Relaxed surfaces of ZrHf (R-3m)

Miller indices refer to the conventional cell with roughly a = 3.2 Å, c = 31.2 Å. A slab's termination, or an adsorbate's site, needn't be the most stable one. Unless it was free, the lattice is the bulk crystal's, which may come from another functional.

A (0001) slab (2 Hf and 2 Zr atoms), relaxed in r2SCAN+D4:
4
Lattice="3.1769 0 0 -1.5885 2.7513 0 0 0 22.7598" pbc="T T F"
Zr 0 0 7.617
Hf 0 1.834 10.054
Hf 1.588 0.917 12.706
Zr 0 0 15.143

A (01-18) slab (14 Hf and 14 Zr atoms), relaxed in r2SCAN+D4:
28
Lattice="3.1769 0 0 0 12.7393 0 0 0 28.5246" pbc="T T F"
Zr 0 3.199 7.559
Zr 0 6.445 7.582
Hf 0 9.575 7.688
Hf 0 12.707 7.677
Zr 1.588 1.609 9.662
Zr 1.588 4.818 9.664
Hf 1.588 7.982 9.723
Hf 1.588 11.14 9.726
Zr 0 0.022 11.992
Zr 0 3.242 12.023
Hf 0 6.399 12.033
Hf 0 9.551 12.008
Hf 1.588 7.972 14.241
Zr 1.588 11.154 14.237
Zr 1.588 1.649 14.288
Hf 1.588 4.831 14.284
Zr 0 0.042 16.533
Hf 0 3.252 16.516
Hf 0 6.404 16.492
Zr 0 9.561 16.501
Hf 1.588 1.663 18.799
Hf 1.588 4.821 18.802
Zr 1.588 7.984 18.861
Zr 1.588 11.194 18.862
Hf 0 0.096 20.848
Hf 0 3.227 20.836
Zr 0 6.357 20.942
Zr 0 9.603 20.965

A (10-14) slab (12 Hf and 12 Zr atoms), relaxed in r2SCAN+D4:
24
Lattice="3.1769 0 0 0 11.0417 0 0 0 27.992" pbc="T T F"
Zr 1.588 0.712 7.468
Zr 0 3.773 7.663
Hf 1.588 6.423 7.695
Hf 0 9.158 7.674
Zr 0 1.736 9.885
Hf 0 7.376 10.125
Hf 1.588 10.063 10.104
Zr 1.588 4.62 10.153
Zr 1.588 2.711 12.609
Hf 0 11.017 12.683
Zr 0 5.566 12.789
Hf 1.588 8.311 12.75
Hf 1.588 0.903 15.242
Zr 0 3.647 15.203
Hf 0 9.238 15.309
Zr 1.588 6.503 15.383
Zr 1.588 4.593 17.839
Hf 0 1.838 17.867
Hf 1.588 10.192 17.888
Zr 0 7.478 18.107
Hf 0 0.056 20.318
Hf 1.588 2.79 20.297
Zr 0 5.441 20.329
Zr 1.588 8.502 20.524

A (01-15) slab (12 Hf and 12 Zr atoms), relaxed in r2SCAN+D4:
24
Lattice="3.1769 0 0 1.5885 11.3793 0 0 0 29.4601" pbc="T T F"
Hf 1.588 6.433 7.73
Zr 1.588 3.457 8.26
Zr 1.588 0.263 8.794
Hf 3.177 8.411 9.385
Hf 3.177 5.371 10.069
Zr 3.177 2.265 10.604
Zr 1.588 10.531 11.154
Hf 1.588 7.412 11.845
Hf 1.588 4.262 12.587
Zr 1.588 1.164 13.169
Zr 3.177 9.395 13.747
Hf 3.177 6.275 14.388
Hf 3.177 3.18 15.072
Zr 3.177 0.059 15.713
Zr 1.588 8.29 16.291
Hf 1.588 5.192 16.873
Hf 1.588 2.043 17.616
Zr 3.177 10.302 18.306
Zr 3.177 7.189 18.856
Hf 3.177 4.083 19.392
Hf 3.177 1.043 20.076
Zr 1.588 9.191 20.667
Zr 1.588 5.998 21.2
Hf 1.588 3.021 21.73

A (0 1 -1 11) slab (14 Hf and 14 Zr atoms), relaxed in r2SCAN+D4:
28
Lattice="3.1769 0 0 1.5885 14.4993 0 0 0 28.3037" pbc="T T F"
Zr 1.588 5.298 7.648
Hf 1.588 8.26 8.191
Hf 1.588 11.376 8.622
Zr 3.177 0.078 9.028
Zr 3.177 3.333 9.413
Hf 3.177 6.417 10.015
Hf 3.177 9.512 10.426
Zr 3.177 12.658 10.858
Zr 1.588 1.32 11.355
Hf 1.588 4.449 11.914
Hf 1.588 7.597 12.449
Zr 1.588 10.742 12.898
Zr 1.588 13.933 13.37
Hf 3.177 2.562 13.92
Hf 3.177 5.665 14.383
Zr 3.177 8.793 14.934
Zr 3.177 11.984 15.406
Hf 1.588 0.63 15.855
Hf 1.588 3.778 16.39
Zr 1.588 6.907 16.949
Zr 1.588 10.068 17.446
Hf 1.588 13.214 17.878
Hf 3.177 1.81 18.289
Zr 3.177 4.894 18.89
Zr 3.177 8.149 19.275
Hf 3.177 11.351 19.681
Hf 3.177 14.466 20.113
Zr 1.588 2.929 20.656

A (10-17) slab (14 Hf and 14 Zr atoms), relaxed in r2SCAN+D4:
28
Lattice="3.1769 0 0 -1.5885 12.2341 0 0 0 30.7822" pbc="T T F"
Zr 0 3.464 7.763
Hf 1.588 0.77 8.207
Hf 1.588 10.337 8.71
Zr 0 7.237 9.139
Zr 1.588 4.716 9.975
Hf 0 2.01 10.474
Hf 0 11.621 10.936
Zr 1.588 8.845 11.294
Zr 0 6.272 12.251
Hf 1.588 3.504 12.825
Hf 0 0.818 13.345
Zr 0 10.287 13.806
Zr 1.588 7.686 14.602
Hf 0 4.957 15.129
Hf 1.588 2.261 15.654
Zr 1.588 11.766 16.18
Zr 0 9.166 16.976
Hf 1.588 6.401 17.437
Hf 0 3.714 17.958
Zr 1.588 0.946 18.531
Zr 1.588 10.607 19.488
Hf 0 7.831 19.847
Hf 1.588 5.208 20.308
Zr 0 2.503 20.807
Zr 0 12.216 21.643
Hf 1.588 9.115 22.072
Hf 0 6.449 22.575
Zr 1.588 3.755 23.019
